Relaxed point defects in Te4Ga2AlIn (P3m1)

Each is one defect in a periodic cell, named by the atoms that it adds and removes. Nearby atoms may have rearranged, and its site needn't be the most stable one. Unless it was free, the lattice is the bulk crystal's, which may come from another functional.

One In vacancy (Al7Ga14In6Te28, charge +1), relaxed in r2SCAN+rVV10:
55
Lattice="8.247 7.1421 0 -2.0618 10.7132 0 0 0 17.3279" pbc="T T T"
Te 0.049 4.748 1.775
Te 4.174 4.761 1.761
Te 2.115 8.335 1.764
Te 6.253 8.337 1.781
Te 0.025 11.915 1.78
Te 4.174 11.912 1.763
Te 6.245 15.483 1.757
Ga 0.032 2.391 3.043
Ga 2.098 5.953 3.002
Ga 6.224 5.952 3.003
Ga 0.04 9.531 3.002
Ga 4.164 9.53 2.999
Ga 2.091 13.097 3
Ga 6.224 13.104 3
Ga 6.208 5.943 5.438
Ga 2.092 5.964 5.435
Ga 0.029 9.539 5.433
Ga 4.139 9.534 5.433
Ga 2.076 13.099 5.434
Ga 6.213 13.118 5.437
Ga 0.035 2.392 5.47
Te 0.038 4.784 6.68
Te 4.154 4.757 6.683
Te 2.092 8.339 6.675
Te 6.212 8.329 6.666
Te 0.047 11.902 6.7
Te 4.16 11.917 6.666
Te 6.234 15.493 6.682
Te -0.204 2.453 10.109
Te 3.906 9.632 10.116
Te 6.045 5.9 10.167
Te 1.954 6.069 10.199
Te 5.969 13.221 10.151
Te 1.741 13.067 10.54
Te -0.142 9.729 10.554
Al 5.949 8.348 11.239
Al -0.182 4.873 11.288
Al 3.981 4.829 11.488
Al 4.022 11.934 11.49
Al 6.051 15.514 11.528
Al 2.012 8.402 11.55
Al 1.591 1.406 11.783
In -0.007 4.801 13.934
In 6.13 8.093 13.858
In 4.056 4.589 14.146
In 4.221 11.833 14.137
Te 0.593 1.919 14.249
In 2.329 8.305 14.209
In 6.362 15.54 14.191
Te 6.192 5.823 15.621
Te 0.385 9.894 15.583
Te 1.885 12.591 15.551
Te 2.011 5.829 15.655
Te 4.491 9.456 15.668
Te 6.289 13.067 15.67

One In vacancy (Al7Ga14In6Te28, charge -1), relaxed in r2SCAN+rVV10:
55
Lattice="8.247 7.1421 0 -2.0618 10.7132 0 0 0 17.3279" pbc="T T T"
Te 0.037 4.738 1.727
Te 4.17 4.737 1.735
Te 2.117 8.325 1.694
Te 6.254 8.337 1.717
Te 0.045 11.912 1.67
Te 4.147 11.901 1.727
Te 6.232 15.465 1.7
Ga 2.09 5.951 2.947
Ga 0.041 9.533 2.915
Ga 0.054 2.368 2.975
Ga 6.227 5.949 2.951
Ga 4.159 9.512 2.951
Ga 2.069 13.075 2.978
Ga 6.21 13.092 2.953
Ga 0.052 2.375 5.407
Ga 2.097 5.957 5.382
Ga 6.214 5.953 5.387
Ga 0.044 9.544 5.35
Ga 4.158 9.522 5.387
Ga 2.069 13.087 5.408
Ga 6.227 13.1 5.387
Te 0.056 4.761 6.642
Te 4.165 4.759 6.645
Te 2.095 8.338 6.625
Te 6.235 8.332 6.641
Te 4.169 11.908 6.628
Te 6.252 15.493 6.613
Te 0.043 11.882 6.679
Te 4.015 9.592 10.134
Te 6.156 13.267 10.085
Te 6.19 6.003 10.155
Te 1.984 6.117 10.19
Te 0.074 2.424 10.51
Te 1.856 13.118 10.51
Te -0.051 9.895 10.946
Al 4.155 11.992 11.33
Al -0.09 4.921 11.411
Al 4.089 4.916 11.396
Al 6.083 8.396 11.366
Al 2.093 8.394 11.637
Al 6.091 15.502 11.601
Al -0.028 12.193 12.57
In 4.058 4.741 14.033
In 6.026 8.137 13.996
In 4.255 11.779 13.953
In -0.079 4.8 14.062
In 2.06 8.241 14.299
In 6.18 15.364 14.253
Te 0.299 2.051 14.705
Te 1.697 12.698 14.687
Te -0.039 9.51 15.591
Te 4.21 9.5 15.644
Te 2.014 5.764 15.686
Te 6.081 5.826 15.654
Te 6.101 12.943 15.71

One In vacancy (Al7Ga14In6Te28, charge -2, atomic moments summing to 0.4 μB), relaxed in r2SCAN+rVV10:
55
Lattice="8.247 7.1421 0 -2.0618 10.7132 0 0 0 17.3279" pbc="T T T"
Te 0.056 4.742 1.711
Te 4.183 4.739 1.702
Te 2.116 8.319 1.711
Te 6.245 8.323 1.709
Te 0.056 11.886 1.685
Te 4.173 11.897 1.712
Te 6.249 15.463 1.71
Ga 0.054 2.359 2.958
Ga 2.111 5.936 2.953
Ga 6.226 5.94 2.953
Ga 0.044 9.521 2.959
Ga 4.169 9.515 2.954
Ga 2.086 13.077 2.959
Ga 6.228 13.082 2.957
Ga 0.052 2.353 5.401
Ga 2.105 5.94 5.391
Ga 6.221 5.936 5.392
Ga 0.046 9.52 5.399
Ga 4.169 9.506 5.393
Ga 2.086 13.073 5.402
Ga 6.229 13.077 5.393
Te 0.058 4.741 6.639
Te 4.173 4.745 6.644
Te 2.118 8.317 6.644
Te 6.238 8.312 6.649
Te 4.178 11.885 6.641
Te 6.243 15.458 6.635
Te 0.056 11.884 6.68
Te 6.13 13.102 10.148
Te 0.005 2.354 10.24
Te 2.033 5.928 10.18
Te 6.14 6.003 10.169
Te 4.015 9.531 10.177
Te -0.07 9.621 10.253
Te 1.936 13.061 10.252
Al -0.061 4.701 11.313
Al 4.122 4.686 11.331
Al 1.91 8.349 11.323
Al 6.178 8.417 11.32
Al 4.023 11.964 11.32
Al 6.194 15.505 11.318
In -0.044 4.81 13.985
In 4.072 4.785 14
In 6.15 8.333 13.987
In 2.032 8.354 13.989
In 4.119 11.907 13.988
In 6.115 15.477 13.991
Al -0.041 11.922 14.14
Te 0.018 2.372 15.465
Te 2.01 5.975 15.538
Te 6.13 5.967 15.544
Te 4.082 9.539 15.529
Te -0.06 9.612 15.467
Te 1.962 13.053 15.467
Te 6.139 13.113 15.564

One Ga vacancy (Al7Ga13In7Te28, charge +1), relaxed in r2SCAN+rVV10:
55
Lattice="8.247 7.1421 0 -2.0618 10.7132 0 0 0 17.3279" pbc="T T T"
Te 0.111 4.888 1.545
Te 2.344 8.395 1.643
Te 4.265 11.911 1.645
Te 4.331 4.925 1.671
Te 0.094 12.033 1.666
Te 6.273 15.623 1.652
Te 6.828 8.748 2.588
Ga 0.207 9.648 2.698
Ga 2.167 13.158 2.729
Ga 6.324 13.173 2.737
Ga 2.122 5.987 2.755
Ga 6.356 6.072 3.025
Ga 4.286 9.615 3.02
Ga -0.379 2.183 5.053
Ga -0.019 9.464 5.145
Ga 2.013 5.915 5.191
Ga 2 13.105 5.167
Ga 6.096 13.109 5.181
Ga 6.107 5.91 5.448
Ga 4.021 9.502 5.443
Te -0.102 4.587 6.239
Te -0.186 11.913 6.208
Te 4.018 4.691 6.529
Te 1.945 8.259 6.534
Te 4.052 11.957 6.509
Te 6.224 15.436 6.491
Te 6.072 8.274 6.715
Te -0.032 2.346 10.322
Te 2.012 5.907 10.331
Te 6.146 5.902 10.33
Te -0.042 9.495 10.338
Te 4.073 9.488 10.342
Te 6.157 13.048 10.332
Te 2.013 13.054 10.326
Al -0.028 4.713 11.594
Al 4.086 4.718 11.575
Al 2.022 8.283 11.578
Al 6.162 8.29 11.551
Al -0.032 11.87 11.588
Al 4.092 11.875 11.572
Al 6.16 15.427 11.575
In 4.1 4.733 14.238
In 2.039 8.297 14.241
In 6.18 8.302 14.201
In -0.036 11.89 14.247
In 4.09 11.893 14.233
In 6.161 15.46 14.236
In -0.024 4.714 14.255
Te 2.025 5.92 15.748
Te 6.151 5.943 15.729
Te -0.026 9.497 15.732
Te 4.11 9.494 15.705
Te 2.022 13.072 15.745
Te 6.151 13.073 15.73
Te -0.052 2.335 15.756

One Ga vacancy (Al7Ga13In7Te28, charge -1), relaxed in r2SCAN+rVV10:
55
Lattice="8.247 7.1421 0 -2.0618 10.7132 0 0 0 17.3279" pbc="T T T"
Te 4.144 4.763 1.715
Te 2.049 8.371 1.682
Te 4.09 11.92 1.709
Te 6.224 15.5 1.699
Te -0.016 4.632 1.979
Te 6.298 8.444 1.983
Te -0.181 12.032 2.181
Ga 2.064 5.996 2.935
Ga 6.195 5.951 2.941
Ga 0.008 9.505 3.039
Ga 4.076 9.541 2.958
Ga 2.087 13.13 3.047
Ga 6.144 13.138 2.952
Ga -0.137 2.483 3.965
Ga 6.238 5.924 5.374
Ga 2.109 5.962 5.378
Ga 4.136 9.497 5.387
Ga 6.218 13.087 5.386
Ga 0.072 9.531 5.477
Ga 2.115 13.064 5.479
Te 0.069 4.505 6.215
Te 6.453 8.444 6.198
Te -0.003 11.937 6.521
Te 4.19 4.781 6.649
Te 2.135 8.287 6.698
Te 4.209 11.854 6.669
Te 6.242 15.446 6.663
Te -0.029 2.377 10.143
Te 2.031 5.94 10.184
Te 6.165 5.956 10.186
Te -0.02 9.523 10.177
Te 4.106 9.513 10.181
Te 2.043 13.093 10.169
Te 6.171 13.088 10.187
Al -0.014 4.736 11.432
Al 4.112 4.754 11.432
Al 2.047 8.325 11.431
Al 6.184 8.336 11.431
Al -0.02 11.911 11.409
Al 4.109 11.897 11.428
Al 6.178 15.473 11.433
In -0.022 4.74 14.089
In 4.102 4.76 14.094
In 2.043 8.326 14.09
In 6.187 8.335 14.088
In -0.033 11.915 14.068
In 4.103 11.899 14.09
In 6.167 15.475 14.092
Te -0.019 2.377 15.616
Te 2.02 5.942 15.593
Te 6.157 5.956 15.594
Te -0.025 9.538 15.582
Te 4.108 9.511 15.587
Te 2.022 13.084 15.588
Te 6.165 13.09 15.589

One Ga vacancy (Al7Ga13In7Te28, charge -3), relaxed in r2SCAN+rVV10:
55
Lattice="8.247 7.1421 0 -2.0618 10.7132 0 0 0 17.3279" pbc="T T T"
Te 4.147 4.721 1.828
Te 2.084 8.321 1.797
Te 4.211 11.885 1.84
Te 6.209 15.507 1.845
Te 0.05 4.707 1.895
Te 6.254 8.353 1.91
Te 0.025 11.921 1.868
Ga 2.049 5.945 3.036
Ga 6.161 5.992 3.046
Ga 4.157 9.471 3.041
Ga 0.045 9.573 3.036
Ga 2.083 13.032 3.039
Ga 6.282 13.101 3.039
Ga 0.012 2.374 4.198
Ga 2.04 5.94 5.48
Ga 6.157 6.001 5.481
Ga 4.161 9.47 5.483
Ga 0.036 9.576 5.479
Ga 2.078 13.029 5.478
Ga 6.289 13.102 5.475
Te 0.047 4.708 6.638
Te 6.256 8.357 6.624
Te 4.142 4.72 6.693
Te 2.078 8.323 6.717
Te 0.027 11.917 6.66
Te 4.215 11.891 6.678
Te 6.201 15.507 6.68
Te -0.033 2.384 10.175
Te 2.022 5.953 10.184
Te 6.152 5.96 10.179
Te -0.035 9.534 10.186
Te 4.091 9.523 10.185
Te 2.023 13.099 10.181
Te 6.15 13.097 10.186
Al -0.027 4.759 11.437
Al 4.102 4.766 11.444
Al 2.036 8.334 11.441
Al 6.167 8.335 11.436
Al -0.026 11.912 11.438
Al 4.093 11.906 11.439
Al 6.16 15.48 11.444
In -0.028 4.759 14.102
In 4.101 4.768 14.109
In 2.037 8.332 14.105
In 6.167 8.334 14.101
In -0.028 11.911 14.103
In 4.094 11.908 14.103
In 6.157 15.484 14.107
Te -0.033 2.384 15.619
Te 2.017 5.951 15.616
Te 6.15 5.962 15.624
Te -0.031 9.528 15.613
Te 4.097 9.521 15.609
Te 2.024 13.097 15.616
Te 6.153 13.098 15.611

One Ga vacancy (Al7Ga13In7Te28, charge -2, atomic moments summing to 0.6 μB), relaxed in r2SCAN+rVV10:
55
Lattice="8.247 7.1421 0 -2.0618 10.7132 0 0 0 17.3279" pbc="T T T"
Te 4.161 4.742 1.803
Te 2.099 8.323 1.771
Te 4.184 11.885 1.802
Te 6.224 15.484 1.797
Te 0.038 4.631 2.039
Te 6.326 8.391 2.049
Te -0.044 11.95 2.022
Ga 6.194 5.948 3.042
Ga 2.075 5.962 3.036
Ga 0.049 9.518 3.04
Ga 4.139 9.495 3.042
Ga 2.106 13.066 3.041
Ga 6.227 13.109 3.042
Ga -0.002 2.393 4.188
Ga 2.069 5.967 5.478
Ga 6.188 5.957 5.476
Ga 0.059 9.527 5.481
Ga 4.139 9.488 5.476
Ga 2.102 13.061 5.475
Ga 6.235 13.104 5.476
Te 0.045 4.631 6.478
Te 6.326 8.394 6.468
Te -0.036 11.95 6.508
Te 4.152 4.742 6.709
Te 4.186 11.881 6.712
Te 6.224 15.488 6.706
Te 2.101 8.321 6.76
Te -0.036 2.383 10.165
Te 2.016 5.952 10.191
Te 6.149 5.962 10.192
Te -0.037 9.537 10.194
Te 4.092 9.522 10.191
Te 2.021 13.098 10.187
Te 6.153 13.097 10.196
Al -0.028 4.749 11.443
Al 4.095 4.765 11.444
Al 2.034 8.335 11.444
Al 6.169 8.341 11.442
Al -0.034 11.916 11.442
Al 4.094 11.906 11.441
Al 6.16 15.481 11.446
In -0.029 4.753 14.104
In 4.094 4.768 14.108
In 2.031 8.335 14.106
In 6.171 8.342 14.102
In -0.04 11.917 14.104
In 4.093 11.91 14.103
In 6.158 15.487 14.108
Te -0.036 2.387 15.636
Te 2.014 5.952 15.615
Te 6.147 5.964 15.616
Te -0.035 9.535 15.615
Te 4.094 9.523 15.606
Te 2.019 13.095 15.614
Te 6.155 13.101 15.608

One Al vacancy (Al6Ga14In7Te28, charge +1), relaxed in r2SCAN+rVV10:
55
Lattice="8.247 7.1421 0 -2.0618 10.7132 0 0 0 17.3279" pbc="T T T"
Te 0.05 4.795 1.742
Te 4.181 4.801 1.738
Te 2.11 8.389 1.731
Te 6.255 8.383 1.731
Te 0.058 11.975 1.703
Te 4.159 11.969 1.738
Te 6.26 15.538 1.718
Ga 6.223 13.15 2.949
Ga 0.051 2.417 2.975
Ga 2.102 5.998 2.952
Ga 6.235 6.003 2.953
Ga 0.046 9.604 2.951
Ga 4.172 9.576 2.951
Ga 2.086 13.142 2.979
Ga 0.041 2.435 5.409
Ga 2.098 6.017 5.395
Ga 6.224 6.005 5.396
Ga 0.037 9.596 5.387
Ga 4.15 9.577 5.393
Ga 2.079 13.152 5.414
Ga 6.229 13.168 5.394
Te 0.053 4.817 6.632
Te 4.171 4.819 6.636
Te 2.098 8.391 6.633
Te 6.232 8.387 6.632
Te 4.178 11.962 6.618
Te 6.245 15.543 6.63
Te 0.043 11.953 6.661
Te 4.006 9.508 10.211
Te 6.172 13.176 10.2
Te 6.175 5.915 10.284
Te 2.009 5.988 10.403
Te -0.032 2.364 10.486
Te 1.944 13.047 10.467
Te -0.043 9.698 10.818
Al 4.163 11.901 11.407
Al 4.127 4.744 11.506
Al -0.11 4.797 11.525
Al 6.045 8.316 11.455
Al 6.119 15.432 11.644
Al 2.084 8.337 11.697
In -0.098 12.097 12.547
In 5.964 8.113 14.094
In 4.286 11.77 14.05
In -0.093 4.71 14.19
In 4.055 4.653 14.184
In 6.2 15.457 14.306
In 2.121 8.304 14.371
Te 1.684 12.505 14.887
Te 0.201 1.948 14.956
Te 2.004 5.777 15.747
Te 6.07 5.776 15.769
Te 4.241 9.51 15.798
Te 0.025 9.632 15.757
Te 6.134 13.011 15.793

One Al vacancy (Al6Ga14In7Te28, charge -1), loosely relaxed in r2SCAN+rVV10:
55
Lattice="8.247 7.1421 0 -2.0618 10.7132 0 0 0 17.3279" pbc="T T T"
Te 0.026 11.901 1.709
Te 0.021 4.74 1.758
Te 4.154 4.746 1.753
Te 2.084 8.341 1.751
Te 6.228 8.337 1.75
Te 4.137 11.909 1.752
Te 6.227 15.48 1.752
Ga 0.032 2.365 3.004
Ga 2.072 5.951 2.982
Ga 6.205 5.954 2.987
Ga 0.018 9.546 2.996
Ga 4.142 9.528 2.989
Ga 2.056 13.083 2.996
Ga 6.195 13.095 2.991
Ga 0.032 2.367 5.439
Ga 2.071 5.949 5.416
Ga 6.203 5.952 5.423
Ga 0.018 9.545 5.43
Ga 4.139 9.526 5.424
Ga 2.059 13.083 5.43
Ga 6.2 13.094 5.424
Te 0.028 4.752 6.67
Te 4.149 4.755 6.666
Te 2.086 8.328 6.666
Te 6.217 8.332 6.674
Te 0.032 11.9 6.721
Te 4.145 11.906 6.669
Te 6.223 15.478 6.668
Te 6.156 13.109 10.115
Te 2.039 5.951 10.201
Te 6.16 5.958 10.207
Te 4.074 9.546 10.178
Te 0.083 2.327 10.627
Te -0.038 9.69 10.692
Te 1.903 13.006 10.683
Al -0.057 4.826 11.451
Al 4.122 4.81 11.491
Al 2.08 8.298 11.486
Al 6.103 8.345 11.456
Al 4.182 11.91 11.454
Al 6.129 15.413 11.477
In 0.014 11.879 13.094
In -0.039 4.905 14.111
In 4.104 4.86 14.141
In 2.162 8.276 14.141
In 6.067 8.273 14.106
In 4.261 11.866 14.101
In 6.081 15.372 14.136
Te 0.157 2.29 15.117
Te -0.028 9.707 15.168
Te 1.904 12.961 15.159
Te 6.162 5.944 15.707
Te 2.026 5.953 15.721
Te 4.138 9.546 15.713
Te 6.172 13.084 15.768

One Al vacancy (Al6Ga14In7Te28, charge -3), loosely relaxed in r2SCAN+rVV10:
55
Lattice="8.247 7.1421 0 -2.0618 10.7132 0 0 0 17.3279" pbc="T T T"
Te 0.02 4.746 1.719
Te 4.156 4.751 1.715
Te 2.094 8.335 1.727
Te 6.218 8.326 1.719
Te 0.026 11.898 1.746
Te 4.143 11.903 1.718
Te 6.224 15.474 1.718
Ga 0.006 2.376 2.986
Ga 2.074 5.944 2.966
Ga 6.203 5.948 2.976
Ga 0.018 9.517 2.988
Ga 4.147 9.527 2.975
Ga 2.077 13.095 2.985
Ga 6.194 13.092 2.97
Ga 0.009 2.377 5.428
Ga 2.073 5.943 5.409
Ga 6.201 5.947 5.418
Ga 0.018 9.517 5.43
Ga 4.147 9.521 5.415
Ga 2.076 13.091 5.427
Ga 6.193 13.09 5.413
Te 0.022 4.757 6.678
Te 4.149 4.758 6.682
Te 2.101 8.323 6.672
Te 6.214 8.323 6.684
Te 0.027 11.898 6.678
Te 4.151 11.894 6.679
Te 6.216 15.465 6.681
Te -0.027 2.373 10.204
Te -0.026 9.557 10.245
Te 2.022 13.079 10.248
Te 2.059 5.913 10.316
Te 6.178 5.985 10.305
Te 4.056 9.521 10.307
Te 6.177 13.091 10.291
Al 1.934 8.349 11.448
Al 4.042 11.967 11.447
Al 6.261 15.51 11.444
Al -0.02 4.647 11.451
Al 4.158 4.654 11.455
Al 6.235 8.415 11.451
In -0.026 11.96 13.479
In -0.018 4.683 14.125
In 4.126 4.698 14.116
In 1.981 8.365 14.108
In 6.235 8.38 14.119
In 4.068 11.964 14.12
In 6.237 15.508 14.115
Te 0.035 2.347 15.649
Te 2.044 5.957 15.581
Te 6.165 5.959 15.59
Te 4.097 9.529 15.574
Te -0.02 9.635 15.586
Te 1.969 13.057 15.609
Te 6.177 13.108 15.61

One Al vacancy (Al6Ga14In7Te28, charge -2, atomic moments summing to 0.6 μB), loosely relaxed in r2SCAN+rVV10:
55
Lattice="8.247 7.1421 0 -2.0618 10.7132 0 0 0 17.3279" pbc="T T T"
Te 0.034 4.733 1.738
Te 4.166 4.745 1.735
Te 2.103 8.33 1.738
Te 6.239 8.335 1.735
Te 0.038 11.893 1.718
Te 4.151 11.903 1.744
Te 6.244 15.476 1.742
Ga 0.039 2.363 3
Ga 2.083 5.941 2.975
Ga 6.215 5.951 2.98
Ga 0.039 9.53 2.995
Ga 4.156 9.52 2.985
Ga 2.071 13.085 2.991
Ga 6.214 13.089 2.983
Ga 0.043 2.362 5.438
Ga 2.085 5.94 5.415
Ga 6.21 5.95 5.422
Ga 0.037 9.534 5.432
Ga 4.154 9.515 5.424
Ga 2.068 13.08 5.429
Ga 6.217 13.086 5.422
Te 0.042 4.744 6.678
Te 4.161 4.748 6.675
Te 2.102 8.321 6.672
Te 6.232 8.329 6.683
Te 0.042 11.892 6.722
Te 4.157 11.9 6.666
Te 6.234 15.472 6.668
Te 6.155 13.104 10.146
Te 2.039 5.925 10.236
Te 6.161 5.984 10.231
Te 4.039 9.543 10.221
Te 0.024 2.35 10.49
Te -0.054 9.63 10.54
Te 1.95 13.039 10.541
Al -0.067 4.779 11.448
Al 4.139 11.938 11.45
Al 4.14 4.765 11.478
Al 2.007 8.301 11.466
Al 6.12 8.38 11.453
Al 6.153 15.434 11.456
In -0.013 11.918 13.221
In 4.11 4.823 14.133
In -0.051 4.856 14.113
In 2.092 8.3 14.12
In 6.101 8.316 14.108
In 4.194 11.905 14.109
In 6.098 15.408 14.12
Te 0.085 2.335 15.311
Te -0.048 9.672 15.298
Te 1.928 13.008 15.324
Te 2.025 5.957 15.681
Te 6.154 5.963 15.684
Te 4.1 9.545 15.671
Te 6.16 13.099 15.736

One Te vacancy (Al7Ga14In7Te27, charge +2), relaxed in r2SCAN+rVV10:
55
Lattice="8.247 7.1421 0 -2.0618 10.7132 0 0 0 17.3279" pbc="T T T"
Te 0.04 4.744 1.766
Te 4.166 4.757 1.777
Te 2.107 8.325 1.774
Te 6.24 8.333 1.767
Te 0.03 11.899 1.769
Te 4.162 11.898 1.774
Te 6.229 15.468 1.775
Ga 0.03 2.379 3.017
Ga 2.084 5.946 3.005
Ga 6.217 5.958 3.005
Ga 0.033 9.522 3.005
Ga 4.159 9.515 3.004
Ga 2.08 13.086 3.005
Ga 6.218 13.083 3.005
Ga 0.03 2.382 5.448
Ga 6.212 5.949 5.439
Ga 2.09 5.951 5.439
Ga 0.031 9.516 5.439
Ga 4.149 9.523 5.439
Ga 2.089 13.087 5.44
Ga 6.211 13.088 5.44
Te 0.043 4.759 6.681
Te 4.163 4.755 6.672
Te 2.104 8.326 6.678
Te 6.227 8.33 6.677
Te 0.041 11.894 6.679
Te 4.164 11.896 6.68
Te 6.225 15.468 6.672
Te -0.03 2.384 10.172
Te 6.163 5.928 10.165
Te 2.05 5.982 10.169
Te -0.043 9.487 10.184
Te 4.045 9.536 10.179
Te 2.046 13.117 10.153
Te 6.113 13.101 10.162
Al -0.029 4.787 11.306
Al 6.141 8.327 11.301
Al -0.004 11.894 11.314
Al 4.1 4.77 11.424
Al 4.081 11.907 11.429
Al 6.155 15.46 11.447
Al 2.024 8.332 11.468
In -0.043 5.135 13.949
In 5.856 8.144 13.945
In 0.307 11.74 13.96
In 4.089 4.8 14.097
In 4.074 11.899 14.103
In 6.166 15.472 14.125
In 2.011 8.327 14.167
Te 1.982 5.889 15.677
Te 6.185 5.996 15.663
Te 4.143 9.511 15.655
Te -0.073 9.597 15.686
Te 6.156 13.015 15.662
Te 1.981 13.152 15.658

One Te vacancy (Al7Ga14In7Te27, charge -2), relaxed in r2SCAN+rVV10:
55
Lattice="8.247 7.1421 0 -2.0618 10.7132 0 0 0 17.3279" pbc="T T T"
Te 0.011 4.73 1.75
Te 4.15 4.74 1.707
Te 2.09 8.299 1.708
Te 6.229 8.319 1.722
Te 0.009 11.892 1.747
Te 4.134 11.888 1.702
Te 6.202 15.451 1.735
Ga 4.135 9.507 2.947
Ga 0.003 2.361 3.012
Ga 2.083 5.929 2.979
Ga 6.188 5.939 2.974
Ga 0.016 9.493 2.965
Ga 2.075 13.084 2.981
Ga 6.173 13.071 2.978
Ga 0.005 2.355 5.445
Ga 2.098 5.926 5.423
Ga 6.198 5.936 5.417
Ga 0.02 9.487 5.401
Ga 4.14 9.507 5.391
Ga 2.086 13.078 5.427
Ga 6.189 13.072 5.417
Te 4.169 4.741 6.695
Te 0.028 4.751 6.662
Te 2.097 8.32 6.665
Te 6.198 8.312 6.679
Te 0.029 11.866 6.657
Te 4.161 11.867 6.678
Te 6.218 15.456 6.666
Te 0.05 2.476 10.096
Te 2.094 5.994 10.16
Te 0.002 9.558 10.213
Te 2.119 13.168 10.16
Te 6.135 13.155 10.216
Te 6.217 6.056 10.263
Te 4.149 9.556 10.324
Al 4.153 4.824 11.439
Al -0.001 4.832 11.477
Al 2.051 8.335 11.454
Al 6.352 8.446 11.543
Al 0.031 12.004 11.471
Al 4.107 11.964 11.505
Al 6.209 15.524 11.488
In -0.347 4.34 14.113
In 4.129 4.842 14.111
In 2.017 8.183 14.104
In 6.88 8.712 14.144
In -0.509 11.927 14.128
In 3.926 11.857 14.175
In 6.189 15.46 14.151
Te 1.82 5.727 15.495
Te 6.219 6.137 15.538
Te 4.224 9.37 15.453
Te 1.79 13.125 15.524
Te 0.041 9.505 15.602
Te 6.042 13.076 15.615

One Te vacancy (Al7Ga14In7Te27, charge -1, atomic moments summing to 0.5 μB), relaxed in r2SCAN+rVV10:
55
Lattice="8.247 7.1421 0 -2.0618 10.7132 0 0 0 17.3279" pbc="T T T"
Te 0.022 4.725 1.741
Te 4.16 4.746 1.712
Te 2.097 8.307 1.713
Te 6.233 8.325 1.732
Te 0.013 11.892 1.735
Te 4.139 11.882 1.705
Te 6.212 15.45 1.718
Ga 0.015 2.363 3.009
Ga 2.084 5.931 2.957
Ga 6.206 5.939 2.96
Ga 0.017 9.498 2.955
Ga 4.141 9.509 2.955
Ga 2.076 13.081 2.96
Ga 6.184 13.071 2.959
Ga 0.014 2.36 5.439
Ga 2.088 5.94 5.393
Ga 6.207 5.939 5.396
Ga 0.024 9.499 5.39
Ga 4.143 9.509 5.392
Ga 2.081 13.074 5.397
Ga 6.198 13.077 5.395
Te 4.16 4.742 6.643
Te 0.035 4.758 6.645
Te 6.222 15.456 6.645
Te 2.099 8.318 6.651
Te 6.204 8.309 6.662
Te 0.039 11.871 6.651
Te 4.157 11.88 6.651
Te 0.02 2.435 10.073
Te 2.056 5.97 10.198
Te -0.013 9.556 10.239
Te 2.07 13.148 10.228
Te 6.138 13.11 10.244
Te 6.205 6.016 10.266
Te 4.132 9.536 10.315
Al -0.01 4.755 11.468
Al 4.136 4.822 11.471
Al 2.041 8.327 11.468
Al 6.315 8.416 11.52
Al 4.09 11.935 11.52
Al -0.031 11.984 11.483
Al 6.197 15.487 11.492
In -0.247 4.331 14.121
In 4.139 4.897 14.133
In 2.009 8.229 14.119
In 6.773 8.704 14.149
In 3.945 11.866 14.183
In -0.479 12.047 14.157
In 6.211 15.434 14.152
Te 1.83 5.766 15.535
Te 6.267 6.145 15.545
Te 4.217 9.385 15.496
Te 1.835 13.169 15.543
Te 0.015 9.579 15.592
Te 6.094 13.031 15.618

One interstitial In atom (Al7Ga14In8Te28, charge +3), relaxed in r2SCAN+rVV10:
57
Lattice="8.247 7.1421 0 -2.0618 10.7132 0 0 0 17.3279" pbc="T T T"
Te 2.033 8.327 1.746
Te 4.153 11.906 1.738
Te 0.052 4.729 1.757
Te 4.165 4.806 1.772
Te -0.014 11.879 1.925
Te 6.204 15.533 1.948
Te 6.246 8.315 1.959
Ga 2.066 5.958 3.029
Ga 4.027 9.555 3.006
Ga 6.22 12.999 3.006
Ga 2.149 13.161 3.005
Ga 0.024 2.456 3.156
Ga 6.137 5.93 3.169
Ga 0.075 9.499 3.156
Ga 2.07 5.966 5.463
Ga 4.14 9.498 5.459
Ga 2.032 13.089 5.46
Ga 6.211 13.133 5.462
Ga 0.022 2.409 5.576
Ga 6.181 5.95 5.588
Ga 0.039 9.515 5.577
Te 4.146 11.909 6.617
Te 4.111 4.734 6.718
Te 0.02 4.809 6.725
Te 2.125 8.316 6.743
Te 6.198 8.354 6.737
Te 6.215 15.462 6.745
Te 0.035 11.907 6.752
Te 6.136 5.961 10.143
Te 4.066 9.557 10.115
Te 2.076 13.116 10.124
Te 6.141 13.056 10.126
Te -0.032 2.406 10.157
Te 2.03 5.952 10.19
Te -0.02 9.508 10.171
Al 6.129 8.358 11.317
Al 0.012 11.926 11.299
Al 6.144 15.44 11.31
Al -0.039 4.772 11.39
Al 4.113 4.756 11.385
Al 2.065 8.344 11.387
Al 4.102 11.899 11.419
In 0.067 11.945 13.931
In 6.113 15.374 13.945
In 6.088 8.382 13.958
In 3.983 4.648 14.063
In -0.046 4.955 14.065
In 2.237 8.262 14.059
In 4.102 11.894 14.094
Te -0.011 2.368 15.405
Te 6.16 5.971 15.446
Te -0.038 9.507 15.355
Te 2.043 5.949 15.641
Te 2.015 13.05 15.636
Te 6.127 13.127 15.642
Te 4.146 9.531 15.653
In -2.036 10.704 17.219
